Relaxed structures from a DFT study of gaseous Cu(PH3); name: (phosphine)copper

They can include metastable forms and fragments. An ion may have rearranged or come apart. Learned potentials proposed many of the starting structures.

The neutral form of Cu(PH3) (1 Cu, 3 H and 1 P atoms, doublet), relaxed in ωB97X-D3(BJ):
5
pbc="F F F"
Cu -1.136 -1.94 -0.35
P 0.022 0.036 0.007
H 0.557 0.743 -1.09
H 1.183 0.036 0.807
H -0.625 1.125 0.626

The cation of Cu(PH3) (1 Cu, 3 H and 1 P atoms, charge +1, singlet), relaxed in ωB97X-D3(BJ):
5
pbc="F F F"
Cu -1.097 -1.817 -0.314
P 0.04 0.067 0.012
H 0.569 0.666 -1.139
H 1.164 -0.035 0.843
H -0.677 1.118 0.598

The anion of Cu(PH3) (1 Cu, 3 H and 1 P atoms, charge -1, singlet), relaxed in ωB97X-D3(BJ):
5
pbc="F F F"
Cu -2.263 -1.729 1.174
P 0.521 0.598 -0.835
H 0.59 1.521 0.238
H 1.616 -0.168 -0.364
H -0.464 -0.223 -0.213
